Relaxed structures: V4GaGeC2

Films of V4GaGeC2 with (11-20) faces were cut to different thicknesses. Each has the bulk's composition, and bare surfaces. Indices refer to the conventional cell of the ordered crystal (P-6m2). The in-plane lattice was held at the bulk's, and all atoms relaxed.

V4GaGeC2 (P-6m2), relaxed in PBEsol:
{"group": "P-6m2", "cell": {"a": 2.933, "c": 12.404}, "sites": [["C", "2i", "2/3", "1/3", 0.2532], ["Ga", "1a", 0, 0, 0], ["Ge", "1d", "1/3", "2/3", 0.5], ["V", "2g", 0, 0, 0.3411], ["V", "2h", "1/3", "2/3", 0.1669]]}

V4GaGeC2 (P-6m2), relaxed in r2SCAN+D3(BJ):
{"group": "P-6m2", "cell": {"a": 2.941, "c": 12.349}, "sites": [["C", "2i", "2/3", "1/3", 0.2534], ["Ga", "1a", 0, 0, 0], ["Ge", "1d", "1/3", "2/3", 0.5], ["V", "2g", 0, 0, 0.3421], ["V", "2h", "1/3", "2/3", 0.1667]]}

The (11-20) surface of V4GaGeC2 (P-6m2), 4.4 Å film, relaxed in r2SCAN:
24
Lattice="12.4054 0 0 0 5.124 0 0 0 15.9339" pbc="T T F"
C 3.114 4.286 6.492
C 9.292 4.286 6.492
Ge 6.203 1.101 6.627
Ga 0 2.387 6.582
V 1.901 0.619 6.802
V 10.505 0.619 6.802
V 4.27 2.785 6.797
V 8.136 2.785 6.797
V 4.191 0.059 7.967
V 8.214 0.059 7.967
C 3.094 1.689 7.967
C 9.311 1.689 7.967
V 2.07 3.362 7.967
V 10.336 3.362 7.967
Ge 6.203 3.745 7.967
Ga 0 4.666 7.967
V 1.901 0.619 9.132
V 10.505 0.619 9.132
V 4.27 2.785 9.137
V 8.136 2.785 9.137
Ge 6.203 1.101 9.306
Ga 0 2.387 9.352
C 3.114 4.286 9.442
C 9.292 4.286 9.442

The (11-20) surface of V4GaGeC2 (P-6m2), 4.4 Å film, relaxed in PBEsol:
24
Lattice="12.4037 0 0 0 5.0798 0 0 0 15.9339" pbc="T T F"
C 3.116 4.247 6.496
C 9.287 4.247 6.496
Ge 6.202 1.074 6.623
Ga 0 2.382 6.587
V 1.908 0.627 6.808
V 10.496 0.627 6.808
V 4.266 2.748 6.789
V 8.138 2.748 6.789
V 4.193 0.051 7.967
V 8.211 0.051 7.967
C 3.102 1.678 7.967
C 9.302 1.678 7.967
V 2.071 3.341 7.967
V 10.332 3.341 7.967
Ge 6.202 3.681 7.967
Ga 0 4.66 7.967
V 1.908 0.627 9.126
V 10.496 0.627 9.126
V 4.266 2.748 9.145
V 8.138 2.748 9.145
Ge 6.202 1.074 9.311
Ga 0 2.382 9.346
C 3.116 4.247 9.438
C 9.287 4.247 9.438

The (11-20) surface of V4GaGeC2 (P-6m2), 4.4 Å film, relaxed in r2SCAN+D3(BJ):
24
Lattice="12.349 0 0 0 5.0947 0 0 0 15.9339" pbc="T T F"
C 3.099 4.261 6.486
C 9.25 4.261 6.486
Ge 6.174 1.08 6.623
Ga 0 2.389 6.576
V 1.886 0.619 6.798
V 10.463 0.619 6.798
V 4.254 2.764 6.792
V 8.095 2.764 6.792
V 4.172 0.059 7.967
V 8.177 0.059 7.967
C 3.079 1.68 7.967
C 9.27 1.68 7.967
V 2.059 3.343 7.967
V 10.29 3.343 7.967
Ge 6.174 3.719 7.967
Ga 0 4.645 7.967
V 1.886 0.619 9.135
V 10.463 0.619 9.135
V 4.254 2.764 9.142
V 8.095 2.764 9.142
Ge 6.174 1.08 9.311
Ga 0 2.389 9.358
C 3.099 4.261 9.447
C 9.25 4.261 9.447

The (11-20) surface of V4GaGeC2 (P-6m2), 5.9 Å film, relaxed in r2SCAN:
32
Lattice="12.4054 0 0 0 5.124 0 0 0 17.4008" pbc="T T F"
Ge 6.203 1.18 6.242
V 4.14 2.622 6.505
V 8.266 2.622 6.505
C 3.16 4.278 6.496
C 9.245 4.278 6.496
V 2.175 0.786 6.643
V 10.231 0.786 6.643
Ga 0 2.33 6.789
Ge 6.203 3.376 7.771
Ga 0 4.972 7.833
V 4.346 0.016 7.919
V 8.06 0.016 7.919
C 3.259 1.735 7.991
C 9.146 1.735 7.991
V 2.137 3.422 7.997
V 10.268 3.422 7.997
V 2.137 0.86 9.403
V 10.268 0.86 9.403
C 3.259 4.297 9.41
C 9.146 4.297 9.41
V 4.346 2.578 9.482
V 8.06 2.578 9.482
Ge 6.203 0.814 9.63
Ga 0 2.41 9.568
Ga 0 4.892 10.612
V 2.175 3.348 10.758
V 10.231 3.348 10.758
V 4.14 0.06 10.896
V 8.266 0.06 10.896
C 3.16 1.716 10.905
C 9.245 1.716 10.905
Ge 6.203 3.742 11.159

The (11-20) surface of V4GaGeC2 (P-6m2), 5.9 Å film, relaxed in PBEsol:
32
Lattice="12.4037 0 0 0 5.0798 0 0 0 17.4008" pbc="T T F"
Ge 6.202 1.09 6.37
C 3.151 4.24 6.492
C 9.253 4.24 6.492
V 4.175 2.618 6.563
V 8.229 2.618 6.563
V 2.126 0.759 6.658
V 10.278 0.759 6.658
Ga 0 2.353 6.733
Ge 6.202 3.389 7.818
V 4.296 0.018 7.936
V 8.108 0.018 7.936
Ga 0 4.95 7.87
C 3.214 1.712 7.983
C 9.19 1.712 7.983
V 2.119 3.388 7.986
V 10.285 3.388 7.986
V 2.119 0.848 9.415
V 10.285 0.848 9.415
C 3.214 4.252 9.417
C 9.19 4.252 9.417
Ga 0 2.41 9.531
V 4.296 2.558 9.465
V 8.108 2.558 9.465
Ge 6.202 0.849 9.583
V 2.126 3.299 10.742
V 10.278 3.299 10.742
Ga 0 4.893 10.668
V 4.175 0.078 10.838
V 8.229 0.078 10.838
C 3.151 1.701 10.909
C 9.253 1.701 10.909
Ge 6.202 3.63 11.031

The (11-20) surface of V4GaGeC2 (P-6m2), 5.9 Å film, relaxed in r2SCAN+D3(BJ):
32
Lattice="12.349 0 0 0 5.0947 0 0 0 17.4008" pbc="T T F"
Ge 6.174 1.152 6.237
V 4.123 2.601 6.501
V 8.226 2.601 6.501
C 3.147 4.256 6.492
C 9.202 4.256 6.492
V 2.156 0.787 6.637
V 10.193 0.787 6.637
Ga 0 2.336 6.772
Ge 6.174 3.345 7.773
Ga 0 4.958 7.848
V 4.331 0.016 7.919
V 8.018 0.016 7.919
C 3.242 1.722 7.991
C 9.107 1.722 7.991
V 2.124 3.403 7.993
V 10.225 3.403 7.993
V 2.124 0.855 9.408
V 10.225 0.855 9.408
C 3.242 4.27 9.41
C 9.107 4.27 9.41
V 4.331 2.564 9.481
V 8.018 2.564 9.481
Ge 6.174 0.798 9.628
Ga 0 2.411 9.553
Ga 0 4.883 10.629
V 2.156 3.334 10.764
V 10.193 3.334 10.764
V 4.123 0.054 10.9
V 8.226 0.054 10.9
C 3.147 1.709 10.909
C 9.202 1.709 10.909
Ge 6.174 3.7 11.164

The (11-20) surface of V4GaGeC2 (P-6m2), 7.3 Å film, relaxed in r2SCAN:
40
Lattice="12.4054 0 0 0 5.124 0 0 0 18.8677" pbc="T T F"
Ge 6.203 1.168 6.249
V 4.143 2.643 6.526
V 8.262 2.643 6.526
C 3.146 4.284 6.461
C 9.259 4.284 6.461
V 2.083 0.725 6.656
V 10.323 0.725 6.656
Ga 0 2.39 6.685
Ge 6.203 3.391 7.751
V 4.328 0.018 7.894
V 8.077 0.018 7.894
C 3.198 1.7 7.958
C 9.207 1.7 7.958
V 2.122 3.423 7.968
V 10.284 3.423 7.968
Ga 0 5.032 7.98
V 2.154 0.842 9.434
V 10.251 0.842 9.434
Ge 6.203 0.882 9.434
Ga 0 2.518 9.434
V 4.259 2.568 9.434
V 8.146 2.568 9.434
C 3.25 4.294 9.434
C 9.156 4.294 9.434
C 3.198 1.7 10.91
C 9.207 1.7 10.91
V 2.122 3.423 10.9
V 10.284 3.423 10.9
Ga 0 5.032 10.888
V 4.328 0.018 10.974
V 8.077 0.018 10.974
Ge 6.203 3.391 11.117
V 2.083 0.725 12.212
V 10.323 0.725 12.212
Ga 0 2.39 12.183
V 4.143 2.643 12.341
V 8.262 2.643 12.341
C 3.146 4.284 12.407
C 9.259 4.284 12.407
Ge 6.203 1.168 12.619

The (11-20) surface of V4GaGeC2 (P-6m2), 7.3 Å film, relaxed in PBEsol:
40
Lattice="12.4037 0 0 0 5.0798 0 0 0 18.8677" pbc="T T F"
Ge 6.202 1.081 6.365
C 3.145 4.239 6.479
C 9.259 4.239 6.479
V 4.196 2.641 6.587
V 8.208 2.641 6.587
V 2.05 0.7 6.684
V 10.353 0.7 6.684
Ga 0 2.397 6.683
Ge 6.202 3.402 7.811
V 4.29 0.021 7.923
V 8.114 0.021 7.923
C 3.177 1.692 7.952
C 9.227 1.692 7.952
V 2.109 3.391 7.974
V 10.295 3.391 7.974
Ga 0 4.983 7.986
V 2.133 0.843 9.434
V 10.271 0.843 9.434
Ge 6.202 0.885 9.434
Ga 0 2.5 9.434
V 4.235 2.546 9.434
V 8.169 2.546 9.434
C 3.213 4.253 9.434
C 9.191 4.253 9.434
V 4.29 0.021 10.944
V 8.114 0.021 10.944
C 3.177 1.692 10.916
C 9.227 1.692 10.916
V 2.109 3.391 10.893
V 10.295 3.391 10.893
Ga 0 4.983 10.882
Ge 6.202 3.402 11.056
V 2.05 0.7 12.184
V 10.353 0.7 12.184
Ga 0 2.397 12.185
V 4.196 2.641 12.281
V 8.208 2.641 12.281
C 3.145 4.239 12.389
C 9.259 4.239 12.389
Ge 6.202 1.081 12.503

The (11-20) surface of V4GaGeC2 (P-6m2), 7.3 Å film, relaxed in r2SCAN+D3(BJ):
40
Lattice="12.349 0 0 0 5.0947 0 0 0 18.8677" pbc="T T F"
Ge 6.174 1.147 6.241
V 4.12 2.618 6.519
V 8.229 2.618 6.519
C 3.129 4.26 6.465
C 9.22 4.26 6.465
V 2.069 0.733 6.649
V 10.28 0.733 6.649
Ga 0 2.392 6.678
Ge 6.174 3.361 7.752
V 4.312 0.016 7.897
V 8.037 0.016 7.897
C 3.183 1.691 7.961
C 9.166 1.691 7.961
V 2.105 3.404 7.972
V 10.244 3.404 7.972
Ga 0 5.015 7.988
V 2.139 0.839 9.434
V 10.21 0.839 9.434
Ge 6.174 0.867 9.434
Ga 0 2.501 9.434
V 4.248 2.552 9.434
V 8.101 2.552 9.434
C 3.235 4.269 9.434
C 9.114 4.269 9.434
C 3.183 1.691 10.907
C 9.166 1.691 10.907
V 2.105 3.404 10.896
V 10.244 3.404 10.896
Ga 0 5.015 10.88
V 4.312 0.016 10.971
V 8.037 0.016 10.971
Ge 6.174 3.361 11.115
V 2.069 0.733 12.219
V 10.28 0.733 12.219
Ga 0 2.392 12.189
V 4.12 2.618 12.348
V 8.229 2.618 12.348
C 3.129 4.26 12.403
C 9.22 4.26 12.403
Ge 6.174 1.147 12.627
